Relaxed structures from a DFT study of a neutral Mg atom on In's site in clean InN(10-10)

They can include metastable forms and reference structures, such as a clean host or a free molecule. Learned potentials proposed many of the starting structures, and made any amorphous part.

A slab (H16In79MgN80, net moment 1 μB), relaxed in r2SCAN+rVV10 with the first 48 atoms held:
176
Lattice="14.1508 0 0 0 11.4112 0 0 0 27.5" pbc="T T F"
H 0 5.147 6
H 3.538 5.147 6
H 7.075 5.147 6
H 10.613 5.147 6
H 0 10.852 6
H 3.538 10.852 6
H 7.075 10.852 6
H 10.613 10.852 6
H 0 2.487 6.701
H 3.538 2.487 6.701
H 7.075 2.487 6.701
H 10.613 2.487 6.701
H 0 8.193 6.701
H 3.538 8.193 6.701
H 7.075 8.193 6.701
H 10.613 8.193 6.701
In 0 0 7.658
In 3.538 0 7.658
In 7.075 0 7.658
In 10.613 0 7.658
N 0 2.165 7.658
N 3.538 2.165 7.658
N 7.075 2.165 7.658
N 10.613 2.165 7.658
In 0 5.706 7.658
In 3.538 5.706 7.658
In 7.075 5.706 7.658
In 10.613 5.706 7.658
N 0 7.87 7.658
N 3.538 7.87 7.658
N 7.075 7.87 7.658
N 10.613 7.87 7.658
In 1.769 2.853 8.68
In 5.307 2.853 8.68
In 8.844 2.853 8.68
In 12.382 2.853 8.68
N 1.769 5.018 8.68
N 5.307 5.018 8.68
N 8.844 5.018 8.68
N 12.382 5.018 8.68
In 1.769 8.558 8.68
In 5.307 8.558 8.68
In 8.844 8.558 8.68
In 12.382 8.558 8.68
N 1.769 10.723 8.68
N 5.307 10.723 8.68
N 8.844 10.723 8.68
N 12.382 10.723 8.68
N 1.768 2.141 10.702
N 5.307 2.14 10.702
N 8.845 2.141 10.702
N 12.382 2.141 10.703
In 1.767 5.672 10.72
In 5.307 5.672 10.72
In 8.846 5.672 10.72
In 12.382 5.671 10.721
N 1.768 7.846 10.703
N 5.307 7.846 10.703
N 8.845 7.846 10.703
N 12.382 7.846 10.703
In 1.768 11.377 10.721
In 5.307 11.377 10.72
In 8.845 11.377 10.721
In 12.382 11.378 10.721
In 0 2.83 11.739
In 3.537 2.83 11.736
In 7.076 2.83 11.736
In 10.613 2.83 11.739
In 0 8.537 11.738
In 3.537 8.537 11.736
In 7.076 8.537 11.736
In 10.614 8.537 11.738
N 0 4.994 11.757
N 3.537 4.994 11.752
N 7.076 4.994 11.752
N 10.613 4.994 11.757
N 0 10.7 11.756
N 3.537 10.7 11.754
N 7.076 10.7 11.754
N 10.614 10.7 11.756
N 0 2.14 13.78
N 3.537 2.139 13.776
N 7.076 2.139 13.776
N 10.613 2.14 13.78
In 3.536 5.678 13.791
In 7.077 5.678 13.791
In 10.615 5.677 13.798
In 14.149 5.677 13.798
N 0 7.844 13.78
N 3.537 7.844 13.778
N 7.077 7.844 13.778
N 10.614 7.844 13.78
In -0.001 11.384 13.797
In 3.537 11.384 13.795
In 7.077 11.384 13.795
In 10.614 11.384 13.797
In 1.771 2.831 14.798
In 5.307 2.829 14.794
In 8.842 2.831 14.798
In 12.382 2.832 14.798
N 1.77 4.994 14.818
N 5.307 4.992 14.807
N 8.843 4.994 14.818
N 12.382 4.995 14.824
In 1.768 8.539 14.795
In 5.307 8.54 14.789
In 8.845 8.539 14.795
In 12.382 8.538 14.797
N 1.768 10.7 14.817
N 5.307 10.7 14.813
N 8.845 10.7 14.817
N 12.382 10.7 14.82
N 1.774 2.141 16.844
N 5.307 2.134 16.836
N 8.839 2.141 16.844
N 12.382 2.137 16.847
N 1.768 7.837 16.843
N 5.307 7.84 16.838
N 8.845 7.837 16.843
N 12.382 7.84 16.845
In 1.763 5.667 16.871
In 5.307 5.672 16.855
In 8.85 5.667 16.871
In 12.382 5.669 16.882
In 1.768 11.382 16.872
In 5.307 11.377 16.87
In 8.845 11.382 16.872
In 12.382 11.378 16.877
In 0.004 2.846 17.826
In 10.61 2.846 17.826
In 0 8.557 17.823
In 3.538 8.556 17.815
In 7.076 8.556 17.815
In 10.613 8.557 17.823
In 3.55 2.831 17.851
In 7.064 2.831 17.851
N 0.002 5.002 17.896
N 3.546 4.999 17.876
N 7.067 4.998 17.876
N 10.611 5.002 17.897
N 0.001 10.711 17.89
N 3.537 10.705 17.882
N 7.076 10.705 17.882
N 10.612 10.711 17.89
N 0.002 2.131 19.918
N 3.565 2.147 19.917
N 7.048 2.147 19.917
N 10.611 2.131 19.918
N 0.003 7.829 19.912
N 3.548 7.827 19.914
N 7.065 7.827 19.914
N 10.61 7.829 19.912
In 3.524 0.007 19.991
In 7.089 0.007 19.991
In -0.001 5.674 20.019
In 3.494 5.675 19.962
In 7.119 5.675 19.962
In 10.614 5.674 20.019
In 0 11.388 20.01
In 10.613 11.388 20.01
In 5.307 8.764 20.643
Mg 5.307 2.802 20.669
In 1.798 2.996 20.658
In 8.816 2.996 20.657
In 12.382 3.008 20.677
N 5.306 4.832 20.694
In 1.773 8.719 20.666
In 8.84 8.719 20.666
In 12.382 8.713 20.67
N 1.772 10.736 20.943
N 8.841 10.736 20.943
N 12.382 10.734 20.944
N 5.307 10.775 20.929
N 1.769 5.025 20.959
N 8.844 5.025 20.959
N 12.382 5.03 20.957

A slab (H16In79MgN80, net moment 1 μB), relaxed in r2SCAN+rVV10 with the first 48 atoms held:
176
Lattice="14.1508 0 0 0 11.4112 0 0 0 27.5" pbc="T T F"
H 0 5.147 6
H 3.538 5.147 6
H 7.075 5.147 6
H 10.613 5.147 6
H 0 10.852 6
H 3.538 10.852 6
H 7.075 10.852 6
H 10.613 10.852 6
H 0 2.487 6.701
H 3.538 2.487 6.701
H 7.075 2.487 6.701
H 10.613 2.487 6.701
H 0 8.193 6.701
H 3.538 8.193 6.701
H 7.075 8.193 6.701
H 10.613 8.193 6.701
In 0 0 7.658
In 3.538 0 7.658
In 7.075 0 7.658
In 10.613 0 7.658
N 0 2.165 7.658
N 3.538 2.165 7.658
N 7.075 2.165 7.658
N 10.613 2.165 7.658
In 0 5.706 7.658
In 3.538 5.706 7.658
In 7.075 5.706 7.658
In 10.613 5.706 7.658
N 0 7.87 7.658
N 3.538 7.87 7.658
N 7.075 7.87 7.658
N 10.613 7.87 7.658
In 1.769 2.853 8.68
In 5.307 2.853 8.68
In 8.844 2.853 8.68
In 12.382 2.853 8.68
N 1.769 5.018 8.68
N 5.307 5.018 8.68
N 8.844 5.018 8.68
N 12.382 5.018 8.68
In 1.769 8.558 8.68
In 5.307 8.558 8.68
In 8.844 8.558 8.68
In 12.382 8.558 8.68
N 1.769 10.723 8.68
N 5.307 10.723 8.68
N 8.844 10.723 8.68
N 12.382 10.723 8.68
N 1.768 2.139 10.702
N 5.306 2.14 10.702
N 8.845 2.14 10.702
N 12.383 2.14 10.702
In 1.768 5.671 10.721
In 5.306 5.671 10.72
In 8.845 5.672 10.72
In 12.383 5.671 10.72
N 1.768 7.846 10.702
N 5.306 7.846 10.702
N 8.844 7.846 10.703
N 12.383 7.846 10.702
In 1.768 11.377 10.722
In 5.305 11.377 10.721
In 8.844 11.377 10.721
In 12.385 11.377 10.722
In 0 2.829 11.739
In 3.536 2.83 11.738
In 7.075 2.831 11.735
In 10.614 2.83 11.736
In 0 8.537 11.738
In 3.537 8.536 11.737
In 7.075 8.537 11.736
In 10.615 8.537 11.735
N 0 4.992 11.754
N 3.537 4.993 11.753
N 7.075 4.994 11.753
N 10.614 4.993 11.753
N 0.001 10.7 11.762
N 3.537 10.699 11.758
N 7.075 10.7 11.754
N 10.614 10.7 11.754
N 0 2.137 13.779
N 3.536 2.137 13.777
N 7.075 2.139 13.776
N 10.614 2.138 13.777
In 0 5.676 13.796
In 3.534 5.676 13.795
In 7.074 5.677 13.793
In 10.617 5.677 13.793
N -0.001 7.843 13.777
N 3.535 7.843 13.778
N 7.074 7.845 13.778
N 10.617 7.844 13.776
In 0.004 11.382 13.807
In 3.534 11.381 13.801
In 7.072 11.384 13.795
In 10.617 11.384 13.795
In 1.768 2.827 14.8
In 5.304 2.834 14.791
In 8.845 2.834 14.789
In 12.383 2.832 14.796
N 1.767 4.99 14.814
N 5.306 4.996 14.813
N 8.846 4.995 14.81
N 12.382 4.994 14.819
In 1.766 8.54 14.795
In 5.303 8.538 14.792
In 8.847 8.538 14.784
In 12.384 8.538 14.796
N 1.772 10.701 14.836
N 5.308 10.699 14.819
N 8.844 10.7 14.813
N 12.38 10.7 14.822
N 1.765 2.127 16.843
N 5.308 2.136 16.835
N 8.845 2.137 16.84
N 12.379 2.134 16.842
N 1.764 7.835 16.837
N 5.3 7.84 16.844
N 8.853 7.841 16.834
N 12.384 7.839 16.843
In 1.765 5.666 16.871
In 5.296 5.669 16.87
In 8.851 5.67 16.864
In 12.387 5.669 16.877
In 1.782 11.367 16.908
In 5.28 11.378 16.877
In 8.852 11.381 16.862
In 12.388 11.376 16.882
In -0.001 2.845 17.826
In 3.535 2.832 17.831
In 10.615 2.849 17.824
In 7.073 2.854 17.809
In 7.081 8.548 17.793
In 0.002 8.551 17.83
In 3.523 8.576 17.809
In 10.619 8.559 17.819
N 0 5.001 17.892
N 3.533 4.992 17.876
N 7.078 5.007 17.87
N 10.613 5.003 17.886
N 3.555 10.713 17.939
N 7.072 10.704 17.87
N 10.608 10.713 17.894
N 14.147 10.704 17.898
Mg 3.451 0.027 19.933
N 3.545 2.08 19.893
N 7.072 2.141 19.91
N 10.61 2.127 19.916
N 14.133 2.12 19.908
N 0.021 7.825 19.915
N 3.493 7.803 19.896
N 7.096 7.827 19.895
N 10.616 7.835 19.908
In 7.127 11.409 19.942
In 3.502 5.649 19.994
In 0.015 5.67 20.02
In 7.083 5.661 19.986
In 10.617 5.681 20.003
In 0.01 11.378 20.037
In 10.62 11.385 20.016
In 5.27 3.017 20.636
In 5.282 8.588 20.602
In 1.786 2.949 20.662
In 8.845 3.018 20.673
In 12.384 3.017 20.675
In 8.858 8.721 20.666
In 12.401 8.702 20.67
In 1.77 8.791 20.674
N 5.247 10.683 20.659
N 5.303 5.045 20.916
N 8.846 5.039 20.945
N 12.381 5.039 20.947
N 1.817 10.793 20.909
N 1.763 4.974 20.953
N 8.834 10.744 20.96
N 12.374 10.721 20.952

A slab (H16In79MgN80, net moment 1 μB), relaxed in r2SCAN+rVV10 with the first 48 atoms held:
176
Lattice="14.1508 0 0 0 11.4112 0 0 0 27.5" pbc="T T F"
H 0 5.147 6
H 3.538 5.147 6
H 7.075 5.147 6
H 10.613 5.147 6
H 0 10.852 6
H 3.538 10.852 6
H 7.075 10.852 6
H 10.613 10.852 6
H 0 2.487 6.701
H 3.538 2.487 6.701
H 7.075 2.487 6.701
H 10.613 2.487 6.701
H 0 8.193 6.701
H 3.538 8.193 6.701
H 7.075 8.193 6.701
H 10.613 8.193 6.701
In 0 0 7.658
In 3.538 0 7.658
In 7.075 0 7.658
In 10.613 0 7.658
N 0 2.165 7.658
N 3.538 2.165 7.658
N 7.075 2.165 7.658
N 10.613 2.165 7.658
In 0 5.706 7.658
In 3.538 5.706 7.658
In 7.075 5.706 7.658
In 10.613 5.706 7.658
N 0 7.87 7.658
N 3.538 7.87 7.658
N 7.075 7.87 7.658
N 10.613 7.87 7.658
In 1.769 2.853 8.68
In 5.307 2.853 8.68
In 8.844 2.853 8.68
In 12.382 2.853 8.68
N 1.769 5.018 8.68
N 5.307 5.018 8.68
N 8.844 5.018 8.68
N 12.382 5.018 8.68
In 1.769 8.558 8.68
In 5.307 8.558 8.68
In 8.844 8.558 8.68
In 12.382 8.558 8.68
N 1.769 10.723 8.68
N 5.307 10.723 8.68
N 8.844 10.723 8.68
N 12.382 10.723 8.68
N 1.769 2.14 10.701
N 5.305 2.14 10.701
N 8.842 2.142 10.703
N 12.384 2.141 10.702
In 1.769 5.671 10.721
In 5.306 5.671 10.72
In 8.844 5.671 10.721
In 12.384 5.671 10.721
N 1.768 7.845 10.702
N 5.306 7.845 10.702
N 8.844 7.846 10.703
N 12.383 7.845 10.702
In 1.769 11.377 10.721
In 5.305 11.378 10.721
In 8.843 11.378 10.721
In 12.384 11.378 10.72
In 0.004 2.83 11.74
In 3.537 2.829 11.741
In 7.071 2.83 11.741
In 10.614 2.831 11.733
In 0.001 8.536 11.739
In 3.537 8.535 11.738
In 7.074 8.537 11.737
In 10.614 8.537 11.735
N 0.001 4.994 11.759
N 3.538 4.993 11.754
N 7.075 4.994 11.755
N 10.614 4.994 11.755
N 0 10.699 11.755
N 3.537 10.697 11.753
N 7.075 10.7 11.755
N 10.614 10.699 11.752
N 0.006 2.14 13.778
N 3.536 2.135 13.774
N 7.066 2.142 13.781
N 10.616 2.14 13.774
In 0.005 5.674 13.802
In 3.537 5.673 13.794
In 7.07 5.676 13.795
In 10.617 5.678 13.794
N 0 7.841 13.78
N 3.537 7.841 13.779
N 7.074 7.844 13.778
N 10.614 7.844 13.778
In 0.005 11.385 13.796
In 3.535 11.381 13.795
In 7.068 11.387 13.795
In 10.616 11.385 13.791
In 1.778 2.82 14.822
In 5.291 2.82 14.824
In 8.843 2.831 14.78
In 12.388 2.831 14.791
N 1.774 4.99 14.823
N 5.306 4.989 14.814
N 8.843 4.995 14.814
N 12.383 4.995 14.823
In 1.769 8.535 14.799
In 5.304 8.54 14.794
In 8.844 8.542 14.785
In 12.384 8.54 14.792
N 1.768 10.695 14.82
N 5.304 10.7 14.821
N 8.845 10.702 14.808
N 12.382 10.701 14.816
N 8.853 2.142 16.832
N 12.383 2.14 16.841
N 1.767 7.816 16.842
N 5.304 7.824 16.839
N 8.844 7.847 16.84
N 12.382 7.843 16.843
In 1.771 0.012 16.867
In 5.29 0.013 16.869
N 1.805 2.162 16.86
N 5.258 2.166 16.872
In 1.785 5.637 16.885
In 5.276 5.647 16.869
In 8.855 5.679 16.859
In 12.39 5.672 16.877
In 8.848 11.383 16.859
In 12.388 11.381 16.87
In 0.026 2.842 17.797
Mg 3.522 2.832 17.791
In 7.057 2.838 17.767
In 10.618 2.856 17.811
In 0.007 8.558 17.812
In 3.533 8.557 17.796
In 7.066 8.568 17.795
In 10.615 8.563 17.814
N 3.551 4.932 17.896
N -0.001 5.003 17.901
N 7.074 5.003 17.873
N 10.611 5.012 17.894
N 0.006 10.71 17.883
N 3.531 10.695 17.866
N 7.072 10.717 17.864
N 10.612 10.716 17.884
N 3.487 2.125 19.829
N 7.11 2.129 19.882
N 10.612 2.135 19.905
N 14.141 2.129 19.901
In 3.436 5.701 19.915
In 7.151 5.713 19.933
N 3.534 7.845 19.909
N 10.61 7.838 19.908
N 14.147 7.833 19.909
N 7.067 7.854 19.907
In 10.622 5.687 20.01
In 14.135 5.681 20.014
In 3.503 11.393 19.96
In 7.094 11.38 19.971
In 10.615 11.392 19.998
In 14.147 11.39 19.998
In 5.271 2.855 20.533
In 1.767 3.021 20.622
In 5.295 8.766 20.636
In 8.855 3.027 20.66
In 12.386 3.012 20.665
N 5.296 4.958 20.694
In 1.758 8.727 20.668
In 8.848 8.73 20.666
In 12.382 8.725 20.666
N 1.762 10.744 20.95
N 8.846 10.748 20.946
N 12.379 10.745 20.945
N 5.298 10.788 20.904
N 1.755 5.04 20.979
N 8.844 5.049 20.968
N 12.374 5.031 20.967

A slab (H16In79MgN80, net moment 1 μB), relaxed in r2SCAN+rVV10 with the first 48 atoms held:
176
Lattice="14.1508 0 0 0 11.4112 0 0 0 27.5" pbc="T T F"
H 0 5.147 6
H 3.538 5.147 6
H 7.075 5.147 6
H 10.613 5.147 6
H 0 10.852 6
H 3.538 10.852 6
H 7.075 10.852 6
H 10.613 10.852 6
H 0 2.487 6.701
H 3.538 2.487 6.701
H 7.075 2.487 6.701
H 10.613 2.487 6.701
H 0 8.193 6.701
H 3.538 8.193 6.701
H 7.075 8.193 6.701
H 10.613 8.193 6.701
In 0 0 7.658
In 3.538 0 7.658
In 7.075 0 7.658
In 10.613 0 7.658
N 0 2.165 7.658
N 3.538 2.165 7.658
N 7.075 2.165 7.658
N 10.613 2.165 7.658
In 0 5.706 7.658
In 3.538 5.706 7.658
In 7.075 5.706 7.658
In 10.613 5.706 7.658
N 0 7.87 7.658
N 3.538 7.87 7.658
N 7.075 7.87 7.658
N 10.613 7.87 7.658
In 1.769 2.853 8.68
In 5.307 2.853 8.68
In 8.844 2.853 8.68
In 12.382 2.853 8.68
N 1.769 5.018 8.68
N 5.307 5.018 8.68
N 8.844 5.018 8.68
N 12.382 5.018 8.68
In 1.769 8.558 8.68
In 5.307 8.558 8.68
In 8.844 8.558 8.68
In 12.382 8.558 8.68
N 1.769 10.723 8.68
N 5.307 10.723 8.68
N 8.844 10.723 8.68
N 12.382 10.723 8.68
N 1.769 2.14 10.701
N 5.307 2.138 10.7
N 8.844 2.14 10.701
N 12.382 2.14 10.702
In 1.771 5.671 10.72
In 5.307 5.671 10.72
In 8.842 5.671 10.72
In 12.382 5.672 10.719
N 1.77 7.846 10.703
N 5.306 7.845 10.702
N 8.843 7.846 10.703
N 12.382 7.846 10.701
In 1.774 11.377 10.724
In 5.307 11.374 10.725
In 8.839 11.377 10.724
In 12.382 11.378 10.72
In 0.001 2.83 11.734
In 3.54 2.827 11.739
In 7.073 2.827 11.739
In 10.612 2.83 11.734
In 0.001 8.538 11.732
In 3.54 8.539 11.739
In 7.073 8.538 11.739
In 10.612 8.538 11.732
N 0 4.993 11.751
N 3.538 4.991 11.752
N 7.075 4.991 11.752
N 10.613 4.993 11.751
N 0 10.7 11.755
N 3.537 10.701 11.763
N 7.076 10.701 11.762
N 10.613 10.7 11.755
N -0.001 2.14 13.777
N 3.537 2.135 13.776
N 7.076 2.135 13.776
N 10.614 2.14 13.777
In 0 5.677 13.789
In 3.545 5.675 13.793
In 7.068 5.675 13.793
In 10.613 5.677 13.789
N 3.543 7.84 13.779
N 7.07 7.84 13.779
N 10.615 7.844 13.774
N 14.148 7.844 13.774
In 0.004 11.385 13.795
In 3.566 11.375 13.818
In 7.046 11.375 13.818
In 10.609 11.385 13.795
In 1.773 2.83 14.787
In 5.306 2.804 14.814
In 8.84 2.83 14.786
In 12.382 2.835 14.789
N 1.768 4.994 14.809
N 5.306 4.977 14.81
N 8.845 4.994 14.808
N 12.382 4.997 14.814
In 1.77 8.538 14.779
In 8.842 8.538 14.779
In 12.382 8.543 14.785
In 5.306 8.576 14.793
N 1.77 10.699 14.815
N 8.843 10.699 14.815
N 12.382 10.704 14.818
N 5.307 10.717 14.871
N 1.766 2.138 16.84
N 5.307 2.081 16.838
N 8.847 2.138 16.84
N 12.382 2.142 16.842
N 1.769 7.844 16.833
N 5.306 7.826 16.838
N 8.844 7.844 16.833
N 12.382 7.848 16.838
In 1.769 5.674 16.858
In 5.306 5.665 16.855
In 8.844 5.673 16.858
In 12.382 5.677 16.866
In 1.79 11.379 16.866
Mg 5.306 11.397 16.851
In 8.823 11.379 16.865
In 12.382 11.384 16.871
In 3.564 2.829 17.785
In 7.049 2.829 17.784
In 0.003 2.857 17.811
In 10.61 2.857 17.811
In 0.003 8.566 17.804
In 3.543 8.597 17.771
In 7.07 8.597 17.771
In 10.61 8.565 17.804
N 3.59 10.734 17.849
N 7.023 10.734 17.848
N 0 5.012 17.883
N 3.534 4.991 17.865
N 7.079 4.991 17.865
N 10.612 5.012 17.883
N 0.007 10.72 17.887
N 10.606 10.72 17.887
In 3.468 0.002 19.899
In 7.147 0.003 19.896
N 3.544 2.146 19.916
N 7.069 2.146 19.915
N 10.615 2.134 19.908
N 14.149 2.134 19.908
N -0.001 7.841 19.901
N 3.499 7.833 19.879
N 7.115 7.833 19.879
N 10.614 7.841 19.901
In 3.509 5.67 19.956
In 7.104 5.67 19.956
In 10.615 5.686 19.996
In 14.149 5.686 19.996
In 10.621 11.394 20.002
In 14.143 11.394 20.002
In 5.307 3.066 20.643
In 5.307 8.548 20.606
In 1.765 3.02 20.664
In 8.848 3.021 20.663
In 12.382 3.023 20.666
In 1.753 8.738 20.659
In 8.861 8.739 20.659
In 12.382 8.72 20.661
N 5.308 10.653 20.719
N 1.764 5.041 20.946
N 8.849 5.041 20.947
N 12.382 5.044 20.944
N 5.307 5.094 20.905
N 12.382 10.739 20.952
N 1.773 10.76 20.958
N 8.839 10.761 20.961

A slab (H16In79MgN80, net moment 0.9 μB), relaxed in r2SCAN+rVV10 with the first 48 atoms held:
176
Lattice="14.1508 0 0 0 11.4112 0 0 0 27.5" pbc="T T F"
H 0 5.147 6
H 3.538 5.147 6
H 7.075 5.147 6
H 10.613 5.147 6
H 0 10.852 6
H 3.538 10.852 6
H 7.075 10.852 6
H 10.613 10.852 6
H 0 2.487 6.701
H 3.538 2.487 6.701
H 7.075 2.487 6.701
H 10.613 2.487 6.701
H 0 8.193 6.701
H 3.538 8.193 6.701
H 7.075 8.193 6.701
H 10.613 8.193 6.701
In 0 0 7.658
In 3.538 0 7.658
In 7.075 0 7.658
In 10.613 0 7.658
N 0 2.165 7.658
N 3.538 2.165 7.658
N 7.075 2.165 7.658
N 10.613 2.165 7.658
In 0 5.706 7.658
In 3.538 5.706 7.658
In 7.075 5.706 7.658
In 10.613 5.706 7.658
N 0 7.87 7.658
N 3.538 7.87 7.658
N 7.075 7.87 7.658
N 10.613 7.87 7.658
In 1.769 2.853 8.68
In 5.307 2.853 8.68
In 8.844 2.853 8.68
In 12.382 2.853 8.68
N 1.769 5.018 8.68
N 5.307 5.018 8.68
N 8.844 5.018 8.68
N 12.382 5.018 8.68
In 1.769 8.558 8.68
In 5.307 8.558 8.68
In 8.844 8.558 8.68
In 12.382 8.558 8.68
N 1.769 10.723 8.68
N 5.307 10.723 8.68
N 8.844 10.723 8.68
N 12.382 10.723 8.68
N 1.767 2.134 10.694
N 5.308 2.134 10.694
N 8.845 2.14 10.7
N 12.381 2.14 10.701
In 1.778 5.669 10.722
In 5.298 5.669 10.722
In 8.841 5.67 10.72
In 12.385 5.67 10.72
N 1.774 7.841 10.7
N 5.301 7.841 10.7
N 8.844 7.844 10.701
N 12.382 7.844 10.701
In 1.797 11.367 10.739
In 5.279 11.367 10.739
In 8.838 11.378 10.721
In 12.388 11.378 10.721
In 0.006 2.824 11.73
In 7.069 2.824 11.73
In 10.613 2.83 11.732
N 0.002 4.989 11.749
N 3.538 4.97 11.748
N 7.073 4.989 11.749
N 10.613 4.993 11.75
In 0.006 8.534 11.73
In 7.069 8.534 11.729
In 10.613 8.537 11.73
In 3.538 8.571 11.742
N 0 10.695 11.746
N 7.075 10.695 11.746
N 10.613 10.699 11.747
In 3.538 2.795 11.758
N 3.538 10.714 11.798
N 3.537 2.072 13.768
N 7.077 2.133 13.77
N 10.613 2.139 13.774
N 14.149 2.133 13.771
In 0.011 5.674 13.788
In 3.538 5.664 13.783
In 7.065 5.674 13.788
In 10.613 5.678 13.787
N 0.008 7.84 13.772
N 3.538 7.819 13.766
N 7.067 7.84 13.772
N 10.613 7.845 13.773
In 0.039 11.374 13.792
Mg 3.537 11.386 13.782
In 7.036 11.374 13.791
In 10.613 11.384 13.785
In 1.799 2.798 14.76
In 5.277 2.798 14.76
In 8.837 2.831 14.776
In 12.389 2.831 14.776
N 1.77 4.971 14.806
N 5.305 4.971 14.806
N 8.843 4.994 14.806
N 12.383 4.994 14.806
In 8.836 8.54 14.773
In 12.39 8.541 14.773
In 1.785 8.574 14.766
In 5.29 8.574 14.765
N 1.817 10.716 14.779
N 5.259 10.717 14.778
N 8.837 10.702 14.8
N 12.388 10.702 14.8
N 1.769 2.132 16.831
N 5.306 2.132 16.831
N 8.844 2.136 16.831
N 12.382 2.136 16.831
In 1.771 5.669 16.845
In 5.304 5.669 16.845
N 1.77 7.838 16.819
N 5.304 7.838 16.818
N 8.843 7.844 16.828
N 12.383 7.844 16.828
In 1.78 11.37 16.815
In 5.294 11.371 16.814
In 8.839 11.379 16.849
In 12.388 11.378 16.849
In 8.842 5.674 16.854
In 12.384 5.674 16.854
In 0.005 2.85 17.795
In 3.538 2.846 17.796
In 7.07 2.85 17.795
In 10.613 2.852 17.799
In 0.007 8.556 17.791
In 3.538 8.551 17.793
In 7.068 8.556 17.79
In 10.613 8.557 17.796
N 0.002 5.005 17.872
N 3.538 5.002 17.872
N 7.074 5.005 17.872
N 10.613 5.007 17.872
N 0.009 10.712 17.866
N 3.538 10.706 17.874
N 7.065 10.712 17.865
N 10.613 10.712 17.866
N 0 2.127 19.894
N 3.538 2.127 19.897
N 7.075 2.127 19.895
N 10.613 2.127 19.895
N 0.001 7.831 19.889
N 3.539 7.828 19.891
N 7.075 7.83 19.888
N 10.613 7.832 19.891
In 0.002 5.677 19.981
In 3.538 5.675 19.981
In 7.074 5.677 19.981
In 10.613 5.678 19.984
In 0.004 11.386 19.972
In 3.538 11.386 19.973
In 7.074 11.386 19.97
In 10.614 11.386 19.977
In 1.771 8.706 20.647
In 5.307 8.708 20.648
In 8.843 8.71 20.645
In 12.384 8.71 20.646
In 1.769 3.009 20.653
In 5.307 3.01 20.653
In 8.844 3.01 20.652
In 12.383 3.009 20.652
N 1.769 5.03 20.929
N 5.307 5.031 20.929
N 8.844 5.031 20.927
N 12.383 5.031 20.927
N 1.77 10.73 20.914
N 5.307 10.731 20.915
N 8.842 10.734 20.913
N 12.385 10.733 20.913
